Relaxed structures: Pnma Ni2Si(001) on P63/mmc LiNbO2(0001)

3 cells of Ni2Si(001) on 8 of LiNbO2(0001), with [100] along [01-10]; the film is strained by +4.4% and +2.1% in the plane and −2.2% along its normal. The learned potential PET-MAD placed the film on the substrate, for up to three pairs of terminations. DFT then relaxed up to 6 Å on each side of the interface, with the rest of the substrate held and the rest of the film rigid, and the same atoms of each slab alone.

The interface (32 Li, 32 Nb, 48 Ni, 64 O and 24 Si atoms), relaxed in r2SCAN+rVV10:
200
Lattice="-4.3442 -2.5081 0 5.7923 -10.0325 0 0 0 48" pbc="T T F"
Li 0.044 -10.01 6.965
Li -1.404 -7.502 6.965
Li -2.852 -4.994 6.965
Li -4.3 -2.486 6.965
O 4.374 -9.181 7.799
O 2.926 -6.673 7.799
O 1.478 -4.165 7.799
O 0.03 -1.656 7.799
O 1.429 -9.209 7.872
O -0.019 -6.701 7.872
O -1.467 -4.193 7.872
O -2.915 -1.685 7.872
Nb 2.886 -8.367 9.123
Nb 1.438 -5.859 9.123
Nb -0.01 -3.351 9.123
Nb -1.458 -0.843 9.123
Nb 1.461 -10.864 9.185
Nb 0.013 -8.356 9.185
Nb -1.435 -5.847 9.185
Nb -2.883 -3.339 9.185
O 1.465 -9.188 10.497
O 4.333 -9.203 10.462
O 0.017 -6.68 10.497
O 2.885 -6.695 10.462
O -1.432 -4.172 10.497
O 1.437 -4.187 10.462
O -2.88 -1.664 10.497
O -0.012 -1.679 10.462
Li 2.909 -10.027 11.729
Li 1.461 -7.519 11.729
Li 4.345 -7.53 11.736
Li 0.013 -5.011 11.729
Li 2.896 -5.022 11.736
Li -1.435 -2.503 11.729
Li 1.448 -2.514 11.736
Li 0 -0.006 11.736
O 1.448 -10.869 13
O 0 -8.361 13
O 2.896 -8.361 13
O -1.448 -5.852 13
O 1.448 -5.852 13
O -2.896 -3.344 13
O 0 -3.344 13
O -1.448 -0.836 13
Nb 1.448 -9.197 14.323
Nb 4.344 -9.197 14.323
Nb 0 -6.688 14.323
Nb 2.896 -6.688 14.323
Nb -1.448 -4.18 14.323
Nb 1.448 -4.18 14.323
Nb -2.896 -1.672 14.323
Nb 0 -1.672 14.323
O 1.448 -10.869 15.647
O 0 -8.361 15.647
O 2.896 -8.361 15.647
O -1.448 -5.852 15.647
O 1.448 -5.852 15.647
O -2.896 -3.344 15.647
O 0 -3.344 15.647
O -1.448 -0.836 15.647
Li 2.896 -10.033 16.915
Li 1.448 -7.524 16.915
Li 4.344 -7.524 16.915
Li 0 -5.016 16.915
Li 2.896 -5.016 16.915
Li -1.448 -2.508 16.915
Li 1.448 -2.508 16.915
Li 0 0 16.915
O 1.448 -9.197 18.183
O 4.344 -9.197 18.183
O 0 -6.688 18.183
O 2.896 -6.688 18.183
O -1.448 -4.18 18.183
O 1.448 -4.18 18.183
O -2.896 -1.672 18.183
O 0 -1.672 18.183
Nb 1.448 -10.869 19.507
Nb 0 -8.361 19.507
Nb 2.896 -8.361 19.507
Nb -1.448 -5.852 19.507
Nb 1.448 -5.852 19.507
Nb -2.896 -3.344 19.507
Nb 0 -3.344 19.507
Nb -1.448 -0.836 19.507
O 1.448 -9.197 20.83
O 4.344 -9.197 20.83
O 0 -6.688 20.83
O 2.896 -6.688 20.83
O -1.448 -4.18 20.83
O 1.448 -4.18 20.83
O -2.896 -1.672 20.83
O 0 -1.672 20.83
Li 2.903 -10.046 22.086
Li 1.442 -7.514 22.083
Li 4.329 -7.535 22.076
Li -2.895 -5.016 22.139
Li -0.002 -5.001 22.129
Li 2.881 -5.015 22.103
Li -1.436 -2.517 22.132
Li -0.005 -0.015 22.107
O 1.45 -10.903 23.326
O 2.906 -8.36 23.321
O -0.025 -8.348 23.319
O -1.476 -5.837 23.422
O 1.433 -5.828 23.375
O -2.896 -3.377 23.428
O -0.011 -3.351 23.438
O -1.434 -0.864 23.382
Nb 1.439 -9.204 24.6
Nb 4.347 -9.195 24.67
Nb -0.012 -6.701 24.682
Nb 2.901 -6.689 24.664
Nb 1.445 -4.186 24.749
Nb -2.912 -1.68 24.694
Nb -1.466 -4.194 24.783
Nb -0.005 -1.677 24.754
O 1.446 -10.811 25.914
O 0.046 -8.388 25.9
O 2.863 -8.379 25.93
O 4.294 -10.86 25.985
O 1.432 -5.904 25.978
O -0.029 -3.365 26.045
O -1.404 -5.908 26.093
O -2.917 -3.292 26.1
Li 2.864 -9.985 26.981
Li 1.457 -7.582 26.97
Li 0.261 -4.97 27.196
Li -1.252 -2.301 27.219
Ni -1.594 -6.458 28.137
Ni -3.447 -3.243 28.137
Ni 0.412 -9.865 28.328
Si 4.833 -9.586 28.911
Si 2.869 -6.154 28.909
Si 0.898 -2.879 28.927
Ni 2.698 -10.781 29.277
Ni 0.752 -7.414 29.277
Ni -1.183 -4.084 29.268
Ni 3.144 -8.275 29.958
Ni 1.209 -4.932 29.964
Ni -0.719 -1.593 29.969
Si -0.807 -6.098 30.272
Si -2.738 -2.756 30.275
Si 1.199 -9.4 30.351
Ni 1.07 -11.694 31.091
Ni -0.854 -8.364 31.093
Ni -2.783 -5.012 31.084
Ni 3.253 -10.438 31.64
Ni 1.327 -7.103 31.639
Ni -0.599 -3.75 31.636
Si 3.363 -8.152 32.242
Si 1.435 -4.807 32.249
Si -0.497 -1.462 32.252
Ni 0.993 -9.519 32.586
Ni -0.924 -6.167 32.554
Ni -2.855 -2.823 32.555
Ni 4.785 -9.562 33.457
Ni 2.853 -6.218 33.457
Ni 0.929 -2.871 33.455
Si 2.428 -10.921 33.746
Si 0.497 -7.577 33.746
Si -1.434 -4.232 33.746
Ni 2.535 -8.636 34.404
Ni 0.604 -5.292 34.404
Ni -1.326 -1.948 34.404
Ni 0.363 -9.886 35.009
Ni -1.568 -6.542 35.009
Ni -3.499 -3.198 35.009
Si 4.601 -9.664 35.666
Si 2.67 -6.32 35.666
Si 0.739 -2.976 35.666
Ni 2.608 -10.835 36.001
Ni 0.678 -7.491 36.001
Ni -1.253 -4.147 36.001
Ni 3.128 -8.29 36.816
Ni 1.197 -4.946 36.816
Ni -0.733 -1.602 36.816
Si 1.148 -9.442 37.194
Si -0.782 -6.098 37.194
Si -2.713 -2.754 37.194
Ni 1.028 -11.738 37.82
Ni -0.903 -8.393 37.82
Ni -2.834 -5.049 37.82
Ni 3.196 -10.486 38.37
Ni 1.266 -7.142 38.37
Ni -0.665 -3.798 38.37
Si 3.344 -8.17 39.038
Si 1.413 -4.826 39.038
Si -0.518 -1.482 39.038
Ni 0.908 -9.578 39.475
Ni -1.023 -6.234 39.475
Ni -2.954 -2.89 39.475
Ni 4.801 -9.558 40.235
Ni 2.87 -6.214 40.235
Ni 0.939 -2.869 40.235
Si 2.519 -10.877 40.579
Si 0.588 -7.532 40.579
Si -1.343 -4.188 40.579
Ni 2.543 -8.633 41.028
Ni 0.612 -5.289 41.028
Ni -1.319 -1.944 41.028

The strained slab of Pnma Ni2Si(001) alone (48 Ni and 24 Si atoms), relaxed in r2SCAN+rVV10:
72
Lattice="-4.3442 -2.5081 0 5.7923 -10.0325 0 0 0 25.92" pbc="T T F"
Ni 0.406 -9.862 6.646
Ni -1.526 -6.516 6.646
Ni -3.455 -3.175 6.646
Si 4.708 -9.608 7.072
Si 2.779 -6.262 7.072
Si 0.844 -2.921 7.072
Ni 2.676 -10.781 7.451
Ni 0.746 -7.437 7.451
Ni -1.185 -4.092 7.451
Ni 3.121 -8.294 8.206
Ni 1.19 -4.951 8.207
Ni -0.741 -1.606 8.207
Si 1.211 -9.398 8.625
Si -0.72 -6.054 8.625
Si -2.651 -2.71 8.625
Ni 1.049 -11.72 9.278
Ni -0.881 -8.377 9.278
Ni -2.812 -5.032 9.277
Ni 3.23 -10.461 9.868
Ni 1.3 -7.117 9.868
Ni -0.631 -3.772 9.868
Si 3.361 -8.157 10.478
Si 1.43 -4.813 10.478
Si -0.501 -1.469 10.478
Ni 0.986 -9.527 10.842
Ni -0.945 -6.183 10.842
Ni -2.876 -2.839 10.842
Ni 4.797 -9.558 11.684
Ni 2.866 -6.214 11.685
Ni 0.936 -2.869 11.684
Si 2.446 -10.914 11.997
Si 0.515 -7.57 11.997
Si -1.416 -4.226 11.997
Ni 2.553 -8.63 12.654
Ni 0.622 -5.285 12.654
Ni -1.309 -1.941 12.654
Ni 0.38 -9.88 13.26
Ni -1.551 -6.536 13.26
Ni -3.481 -3.192 13.26
Si 4.618 -9.657 13.917
Si 2.687 -6.313 13.917
Si 0.757 -2.969 13.917
Ni 2.626 -10.828 14.252
Ni 0.695 -7.484 14.252
Ni -1.236 -4.14 14.252
Ni 3.146 -8.284 15.066
Ni 1.215 -4.939 15.066
Ni -0.716 -1.595 15.066
Si 1.166 -9.436 15.445
Si -0.765 -6.091 15.445
Si -2.696 -2.747 15.445
Ni 1.045 -11.731 16.071
Ni -0.886 -8.387 16.071
Ni -2.816 -5.043 16.071
Ni 3.214 -10.479 16.621
Ni 1.283 -7.135 16.621
Ni -0.648 -3.791 16.621
Si 3.361 -8.164 17.289
Si 1.43 -4.819 17.289
Si -0.5 -1.475 17.289
Ni 0.925 -9.572 17.726
Ni -1.006 -6.227 17.726
Ni -2.936 -2.883 17.726
Ni 4.818 -9.551 18.486
Ni 2.888 -6.207 18.486
Ni 0.957 -2.863 18.486
Si 2.536 -10.87 18.829
Si 0.605 -7.526 18.829
Si -1.326 -4.181 18.829
Ni 2.56 -8.626 19.278
Ni 0.629 -5.282 19.278
Ni -1.301 -1.938 19.278

The interface (32 Li, 32 Nb, 48 Ni, 64 O and 24 Si atoms), relaxed in r2SCAN+rVV10:
200
Lattice="-4.3442 -2.5081 0 5.7923 -10.0325 0 0 0 48" pbc="T T F"
Li 0.044 -10.01 6.75
Li -1.404 -7.502 6.75
Li -2.852 -4.994 6.75
Li -4.3 -2.486 6.75
O 4.374 -9.181 7.584
O 2.926 -6.673 7.584
O 1.478 -4.165 7.584
O 0.03 -1.656 7.584
O 1.429 -9.209 7.658
O -0.019 -6.701 7.658
O -1.467 -4.193 7.658
O -2.915 -1.685 7.658
Nb 2.886 -8.367 8.908
Nb 1.438 -5.859 8.908
Nb -0.01 -3.351 8.908
Nb -1.458 -0.843 8.908
Nb 1.461 -10.864 8.97
Nb 0.013 -8.356 8.97
Nb -1.435 -5.847 8.97
Nb -2.883 -3.339 8.97
O 4.333 -9.203 10.247
O 2.885 -6.695 10.247
O 1.437 -4.187 10.247
O -0.012 -1.679 10.247
O 1.465 -9.188 10.282
O 0.017 -6.68 10.282
O -1.432 -4.172 10.282
O -2.88 -1.664 10.282
Li 2.909 -10.027 11.515
Li 1.461 -7.519 11.515
Li 4.345 -7.53 11.521
Li 0.013 -5.011 11.515
Li 2.896 -5.022 11.521
Li -1.435 -2.503 11.515
Li 1.448 -2.514 11.521
Li 0 -0.006 11.521
O 1.448 -10.869 12.785
O 0 -8.361 12.785
O 2.896 -8.361 12.785
O -1.448 -5.852 12.785
O 1.448 -5.852 12.785
O -2.896 -3.344 12.785
O 0 -3.344 12.785
O -1.448 -0.836 12.785
Nb 1.448 -9.197 14.109
Nb 4.344 -9.197 14.109
Nb 0 -6.688 14.109
Nb 2.896 -6.688 14.109
Nb -1.448 -4.18 14.109
Nb 1.448 -4.18 14.109
Nb -2.896 -1.672 14.109
Nb 0 -1.672 14.109
O 1.448 -10.869 15.433
O 0 -8.361 15.433
O 2.896 -8.361 15.433
O -1.448 -5.852 15.433
O 1.448 -5.852 15.433
O -2.896 -3.344 15.433
O 0 -3.344 15.433
O -1.448 -0.836 15.433
Li 2.896 -10.033 16.701
Li 1.448 -7.524 16.701
Li 4.344 -7.524 16.701
Li 0 -5.016 16.701
Li 2.896 -5.016 16.701
Li -1.448 -2.508 16.701
Li 1.448 -2.508 16.701
Li 0 0 16.701
O 1.448 -9.197 17.968
O 4.344 -9.197 17.968
O 0 -6.688 17.968
O 2.896 -6.688 17.968
O -1.448 -4.18 17.968
O 1.448 -4.18 17.968
O -2.896 -1.672 17.968
O 0 -1.672 17.968
Nb 1.448 -10.869 19.292
Nb 0 -8.361 19.292
Nb 2.896 -8.361 19.292
Nb -1.448 -5.852 19.292
Nb 1.448 -5.852 19.292
Nb -2.896 -3.344 19.292
Nb 0 -3.344 19.292
Nb -1.448 -0.836 19.292
O 1.448 -9.197 20.616
O 4.344 -9.197 20.616
O 0 -6.688 20.616
O 2.896 -6.688 20.616
O -1.448 -4.18 20.616
O 1.448 -4.18 20.616
O -2.896 -1.672 20.616
O 0 -1.672 20.616
Li 2.903 -10.028 21.893
Li 5.782 -10.033 21.896
Li 1.455 -7.524 21.885
Li 4.336 -7.532 21.894
Li 0.004 -5.012 21.879
Li 2.885 -5.026 21.883
Li -1.444 -2.5 21.887
Li 1.434 -2.51 21.884
O -0.012 -8.375 23.141
O -1.465 -5.86 23.131
O -2.916 -3.345 23.144
O 1.435 -10.876 23.154
O 4.347 -10.861 23.17
O 2.903 -8.361 23.168
O 1.453 -5.853 23.15
O 0 -3.336 23.152
Nb -0.016 -6.697 24.435
Nb -1.465 -4.187 24.437
Nb 2.885 -11.709 24.459
Nb 1.437 -9.202 24.456
Nb 4.346 -9.194 24.51
Nb 2.897 -6.687 24.493
Nb 1.449 -4.178 24.478
Nb 0 -1.669 24.497
O 1.475 -10.85 25.729
O 0.021 -8.343 25.723
O -1.428 -5.839 25.722
O -2.871 -3.332 25.725
O 2.849 -8.376 25.776
O 1.403 -5.869 25.754
O -0.038 -3.374 25.757
O -1.488 -0.865 25.779
Li -0.017 -5.037 26.739
Li 1.347 -7.46 26.838
Li 2.845 -10.045 26.93
Li -1.447 -2.634 26.863
Ni 0.349 -9.204 28.78
Ni -1.586 -5.844 28.768
Ni -3.524 -2.496 28.781
Si 2.687 -7.871 29.079
Si 0.758 -4.488 29.1
Si -1.203 -1.141 29.076
Ni 0.649 -6.796 29.634
Ni -1.294 -3.437 29.64
Ni 2.562 -10.143 29.666
Ni 4.703 -8.907 30.113
Ni 2.781 -5.559 30.115
Ni 0.846 -2.21 30.115
Si 0.53 -9.083 30.925
Si -1.4 -5.742 30.913
Si -3.329 -2.399 30.927
Ni 2.531 -7.93 31.301
Ni 0.597 -4.588 31.307
Ni -1.33 -1.241 31.3
Ni 2.014 -10.458 32.061
Ni 0.093 -7.107 32.051
Ni -1.838 -3.768 32.053
Si 4.037 -9.289 32.392
Si 2.112 -5.942 32.39
Si 0.179 -2.598 32.391
Ni -0.218 -9.512 33.057
Ni -2.144 -6.168 33.053
Ni -4.079 -2.827 33.058
Ni 1.954 -8.268 33.686
Ni 0.025 -4.923 33.688
Ni -1.907 -1.58 33.686
Si 1.869 -10.55 34.314
Si -0.062 -7.206 34.314
Si -1.992 -3.862 34.314
Ni 4.202 -9.182 34.651
Ni 2.272 -5.838 34.651
Ni 0.341 -2.494 34.651
Ni 0.372 -9.168 35.482
Ni -1.559 -5.824 35.482
Ni -3.49 -2.48 35.482
Si 2.706 -7.799 35.817
Si 0.775 -4.455 35.817
Si -1.155 -1.111 35.817
Ni 2.605 -10.094 36.474
Ni 0.674 -6.75 36.474
Ni -1.257 -3.406 36.474
Ni 4.776 -8.843 37.033
Ni 2.845 -5.499 37.033
Ni 0.914 -2.155 37.033
Si 0.493 -9.086 37.769
Si -1.438 -5.742 37.769
Si -3.369 -2.398 37.769
Ni 2.529 -7.908 38.055
Ni 0.598 -4.564 38.055
Ni -1.333 -1.22 38.055
Ni 1.982 -10.455 38.859
Ni 0.051 -7.111 38.859
Ni -1.88 -3.767 38.859
Si 4.023 -9.275 39.163
Si 2.092 -5.931 39.163
Si 0.161 -2.587 39.163
Ni -0.224 -9.498 40.041
Ni -2.154 -6.154 40.041
Ni -4.085 -2.81 40.041
Ni 1.898 -8.272 40.426
Ni -0.033 -4.928 40.426
Ni -1.964 -1.584 40.426
Si 1.809 -10.553 41.109
Si -0.122 -7.209 41.109
Si -2.053 -3.865 41.109
Ni 4.077 -9.247 41.298
Ni 2.146 -5.902 41.298
Ni 0.215 -2.558 41.298

The strained slab of Pnma Ni2Si(001) alone (48 Ni and 24 Si atoms), relaxed in r2SCAN+rVV10:
72
Lattice="-4.3442 -2.5081 0 5.7923 -10.0325 0 0 0 25.6" pbc="T T F"
Ni 0.35 -9.189 6.555
Ni -1.58 -5.845 6.555
Ni -3.511 -2.501 6.555
Si 2.644 -7.865 6.766
Si 0.714 -4.52 6.767
Si -1.217 -1.176 6.767
Ni 2.562 -10.142 7.413
Ni 0.631 -6.798 7.413
Ni -1.3 -3.453 7.413
Ni 4.686 -8.917 7.833
Ni 2.755 -5.572 7.833
Ni 0.825 -2.228 7.833
Si 0.503 -9.103 8.687
Si -1.428 -5.759 8.687
Si -3.358 -2.414 8.687
Ni 2.516 -7.939 9.016
Ni 0.585 -4.596 9.016
Ni -1.346 -1.251 9.016
Ni 1.995 -10.471 9.8
Ni 0.064 -7.127 9.8
Ni -1.867 -3.783 9.8
Si 4.012 -9.304 10.113
Si 2.081 -5.96 10.113
Si 0.15 -2.616 10.113
Ni -0.254 -9.536 10.801
Ni -2.184 -6.191 10.801
Ni -4.115 -2.847 10.801
Ni 1.919 -8.289 11.416
Ni -0.012 -4.944 11.416
Ni -1.943 -1.6 11.416
Si 1.825 -10.576 12.049
Si -0.105 -7.232 12.049
Si -2.036 -3.888 12.049
Ni 4.159 -9.208 12.386
Ni 2.228 -5.864 12.386
Ni 0.297 -2.519 12.386
Ni 0.328 -9.194 13.217
Ni -1.602 -5.85 13.217
Ni -3.533 -2.505 13.217
Si 2.663 -7.825 13.552
Si 0.732 -4.481 13.552
Si -1.199 -1.137 13.552
Ni 2.561 -10.12 14.209
Ni 0.631 -6.776 14.209
Ni -1.3 -3.431 14.209
Ni 4.732 -8.869 14.768
Ni 2.801 -5.525 14.768
Ni 0.87 -2.18 14.768
Si 0.449 -9.112 15.504
Si -1.482 -5.768 15.504
Si -3.412 -2.424 15.504
Ni 2.485 -7.934 15.789
Ni 0.554 -4.59 15.789
Ni -1.377 -1.246 15.789
Ni 1.938 -10.481 16.594
Ni 0.007 -7.137 16.594
Ni -1.924 -3.793 16.594
Si 3.979 -9.301 16.898
Si 2.048 -5.957 16.898
Si 0.118 -2.613 16.898
Ni -0.267 -9.524 17.776
Ni -2.198 -6.18 17.776
Ni -4.129 -2.835 17.776
Ni 1.854 -8.298 18.16
Ni -0.077 -4.954 18.16
Ni -2.007 -1.61 18.16
Si 1.765 -10.579 18.844
Si -0.166 -7.235 18.844
Si -2.096 -3.891 18.844
Ni 4.033 -9.272 19.033
Ni 2.102 -5.928 19.033
Ni 0.172 -2.584 19.033

The interface (32 Li, 32 Nb, 48 Ni, 64 O and 24 Si atoms), relaxed in r2SCAN+rVV10:
200
Lattice="-4.3442 -2.5081 0 5.7923 -10.0325 0 0 0 48" pbc="T T F"
Li 0.044 -10.01 6.72
Li -1.404 -7.502 6.72
Li -2.852 -4.994 6.72
Li -4.3 -2.486 6.72
O 1.429 -9.209 7.627
O 4.374 -9.181 7.554
O -0.019 -6.701 7.627
O 2.926 -6.673 7.554
O -1.467 -4.193 7.627
O 1.478 -4.165 7.554
O -2.915 -1.685 7.627
O 0.03 -1.656 7.554
Nb 1.461 -10.864 8.94
Nb 0.013 -8.356 8.94
Nb 2.886 -8.367 8.878
Nb 1.438 -5.859 8.878
Nb -1.435 -5.847 8.94
Nb -0.01 -3.351 8.878
Nb -2.883 -3.339 8.94
Nb -1.458 -0.843 8.878
O 4.333 -9.203 10.217
O 2.885 -6.695 10.217
O 1.437 -4.187 10.217
O -0.012 -1.679 10.217
O 1.465 -9.188 10.252
O 0.017 -6.68 10.252
O -1.432 -4.172 10.252
O -2.88 -1.664 10.252
Li 2.909 -10.027 11.484
Li 1.461 -7.519 11.484
Li 4.345 -7.53 11.491
Li 0.013 -5.011 11.484
Li 2.896 -5.022 11.491
Li -1.435 -2.503 11.484
Li 1.448 -2.514 11.491
Li 0 -0.006 11.491
O 1.448 -10.869 12.755
O 0 -8.361 12.755
O 2.896 -8.361 12.755
O -1.448 -5.852 12.755
O 1.448 -5.852 12.755
O -2.896 -3.344 12.755
O 0 -3.344 12.755
O -1.448 -0.836 12.755
Nb 1.448 -9.197 14.079
Nb 4.344 -9.197 14.079
Nb 0 -6.688 14.079
Nb 2.896 -6.688 14.079
Nb -1.448 -4.18 14.079
Nb 1.448 -4.18 14.079
Nb -2.896 -1.672 14.079
Nb 0 -1.672 14.079
O 1.448 -10.869 15.402
O 0 -8.361 15.402
O 2.896 -8.361 15.402
O -1.448 -5.852 15.402
O 1.448 -5.852 15.402
O -2.896 -3.344 15.402
O 0 -3.344 15.402
O -1.448 -0.836 15.402
Li 2.896 -10.033 16.67
Li 1.448 -7.524 16.67
Li 4.344 -7.524 16.67
Li 0 -5.016 16.67
Li 2.896 -5.016 16.67
Li -1.448 -2.508 16.67
Li 1.448 -2.508 16.67
Li 0 0 16.67
O 1.448 -9.197 17.938
O 4.344 -9.197 17.938
O 0 -6.688 17.938
O 2.896 -6.688 17.938
O -1.448 -4.18 17.938
O 1.448 -4.18 17.938
O -2.896 -1.672 17.938
O 0 -1.672 17.938
Nb 1.448 -10.869 19.262
Nb 0 -8.361 19.262
Nb 2.896 -8.361 19.262
Nb -1.448 -5.852 19.262
Nb 1.448 -5.852 19.262
Nb -2.896 -3.344 19.262
Nb 0 -3.344 19.262
Nb -1.448 -0.836 19.262
O 1.448 -9.197 20.585
O 4.344 -9.197 20.585
O 0 -6.688 20.585
O 2.896 -6.688 20.585
O -1.448 -4.18 20.585
O 1.448 -4.18 20.585
O -2.896 -1.672 20.585
O 0 -1.672 20.585
Li -1.44 -2.504 21.846
Li 2.903 -10.022 21.858
Li 5.782 -10.033 21.853
Li 1.46 -7.519 21.867
Li 4.338 -7.523 21.869
Li 0.012 -5.017 21.856
Li 2.894 -5.024 21.867
Li 1.441 -2.517 21.852
O 1.435 -10.865 23.108
O 4.353 -10.855 23.116
O -0.008 -8.366 23.127
O 2.904 -8.349 23.142
O -1.451 -5.866 23.105
O 1.463 -5.853 23.14
O -2.905 -3.349 23.087
O 0.016 -3.343 23.114
Nb 1.443 -9.2 24.43
Nb -0.005 -6.692 24.427
Nb -1.454 -4.185 24.394
Nb -2.903 -1.676 24.396
Nb 0.011 -1.666 24.441
Nb 4.353 -9.191 24.465
Nb 2.904 -6.684 24.486
Nb 1.458 -4.177 24.461
O 1.491 -10.861 25.678
O 0.036 -8.339 25.698
O -1.42 -5.821 25.675
O -0.037 -3.358 25.724
O -2.861 -3.326 25.658
O -1.478 -0.863 25.726
O 2.862 -8.39 25.757
O 1.405 -5.867 25.755
Li -1.45 -2.516 26.734
Li 2.902 -10.114 26.841
Li -0.06 -4.97 26.824
Li 1.394 -7.547 26.93
Si 0.854 -10.009 28.831
Si -1.057 -6.701 28.835
Si -3.005 -3.344 28.859
Ni 2.925 -8.819 29.152
Ni 1.013 -5.503 29.156
Ni -0.941 -2.149 29.179
Ni 2.479 -11.309 29.836
Ni -1.365 -4.64 29.838
Ni 0.575 -7.966 29.855
Si 4.499 -10.146 30.105
Si 2.611 -6.791 30.095
Si 0.656 -3.467 30.093
Ni 4.487 -7.945 30.908
Ni 2.547 -4.588 30.911
Ni 0.603 -1.256 30.922
Ni 2.281 -9.212 31.491
Ni 0.348 -5.866 31.492
Ni -1.597 -2.528 31.497
Si 2.164 -11.504 32.1
Si 0.238 -8.159 32.106
Si -1.696 -4.818 32.099
Ni 4.506 -10.153 32.4
Ni 2.579 -6.808 32.392
Ni 0.643 -3.465 32.394
Ni 0.722 -10.108 33.294
Ni -1.208 -6.764 33.295
Ni -3.14 -3.421 33.296
Si 3.09 -8.74 33.598
Si 1.16 -5.396 33.597
Si -0.771 -2.053 33.598
Ni 2.968 -11.039 34.252
Ni 1.037 -7.695 34.252
Ni -0.894 -4.351 34.252
Ni 5.14 -9.788 34.854
Ni 3.209 -6.443 34.854
Ni 1.278 -3.099 34.854
Si 0.898 -10.013 35.512
Si -1.033 -6.669 35.512
Si -2.964 -3.325 35.512
Ni 2.891 -8.841 35.849
Ni 0.96 -5.497 35.849
Ni -0.971 -2.153 35.849
Ni 2.37 -11.387 36.675
Ni 0.439 -8.043 36.675
Ni -1.491 -4.699 36.675
Si 4.36 -10.226 36.969
Si 2.43 -6.882 36.969
Si 0.499 -3.538 36.969
Ni 4.5 -7.921 37.678
Ni 2.569 -4.577 37.678
Ni 0.639 -1.233 37.678
Ni 2.321 -9.176 38.284
Ni 0.39 -5.832 38.284
Ni -1.541 -2.488 38.284
Si 2.177 -11.49 38.917
Si 0.246 -8.146 38.917
Si -1.684 -4.802 38.917
Ni 4.558 -10.113 39.149
Ni 2.627 -6.768 39.149
Ni 0.697 -3.424 39.149
Ni 0.785 -10.066 40.145
Ni -1.146 -6.722 40.145
Ni -3.076 -3.377 40.145
Si 3.141 -8.704 40.601
Si 1.21 -5.359 40.601
Si -0.721 -2.015 40.601
Ni 3.022 -11.003 40.91
Ni 1.091 -7.659 40.91
Ni -0.84 -4.315 40.91
Ni 5.212 -9.741 41.332
Ni 3.281 -6.396 41.332
Ni 1.35 -3.052 41.332

The strained slab of Pnma Ni2Si(001) alone (48 Ni and 24 Si atoms), relaxed in r2SCAN+rVV10:
72
Lattice="-4.3442 -2.5081 0 5.7923 -10.0325 0 0 0 25.6" pbc="T T F"
Si 0.92 -9.995 6.525
Si -1.011 -6.651 6.525
Si -2.942 -3.307 6.525
Ni 2.96 -8.817 6.821
Ni 1.03 -5.473 6.821
Ni -0.901 -2.129 6.821
Ni 2.497 -11.314 7.541
Ni 0.566 -7.97 7.541
Ni -1.364 -4.626 7.541
Si 4.498 -10.159 7.819
Si 2.567 -6.814 7.819
Si 0.636 -3.47 7.819
Ni 4.5 -7.928 8.588
Ni 2.569 -4.584 8.588
Ni 0.638 -1.239 8.588
Ni 2.303 -9.197 9.184
Ni 0.372 -5.853 9.184
Ni -1.559 -2.509 9.184
Si 2.185 -11.494 9.794
Si 0.254 -8.15 9.794
Si -1.676 -4.806 9.794
Ni 4.532 -10.138 10.104
Ni 2.602 -6.794 10.104
Ni 0.671 -3.45 10.104
Ni 0.737 -10.1 10.987
Ni -1.193 -6.756 10.987
Ni -3.124 -3.412 10.987
Si 3.106 -8.732 11.296
Si 1.175 -5.388 11.296
Si -0.756 -2.044 11.296
Ni 2.981 -11.032 11.948
Ni 1.05 -7.688 11.948
Ni -0.881 -4.344 11.948
Ni 5.152 -9.78 12.551
Ni 3.222 -6.436 12.551
Ni 1.291 -3.092 12.551
Si 0.911 -10.006 13.209
Si -1.02 -6.661 13.209
Si -2.951 -3.317 13.209
Ni 2.904 -8.834 13.546
Ni 0.973 -5.49 13.546
Ni -0.958 -2.146 13.546
Ni 2.383 -11.38 14.372
Ni 0.452 -8.035 14.372
Ni -1.478 -4.691 14.372
Si 4.373 -10.219 14.666
Si 2.442 -6.875 14.666
Si 0.512 -3.53 14.666
Ni 4.513 -7.914 15.375
Ni 2.582 -4.569 15.375
Ni 0.652 -1.225 15.375
Ni 2.333 -9.169 15.981
Ni 0.403 -5.825 15.981
Ni -1.528 -2.481 15.981
Si 2.19 -11.483 16.614
Si 0.259 -8.139 16.614
Si -1.671 -4.794 16.614
Ni 4.571 -10.105 16.845
Ni 2.64 -6.761 16.845
Ni 0.71 -3.417 16.845
Ni 0.798 -10.059 17.842
Ni -1.133 -6.714 17.842
Ni -3.064 -3.37 17.842
Si 3.154 -8.696 18.297
Si 1.223 -5.352 18.297
Si -0.708 -2.008 18.297
Ni 3.035 -10.996 18.607
Ni 1.104 -7.652 18.607
Ni -0.827 -4.307 18.607
Ni 5.225 -9.733 19.029
Ni 3.294 -6.389 19.029
Ni 1.363 -3.045 19.029
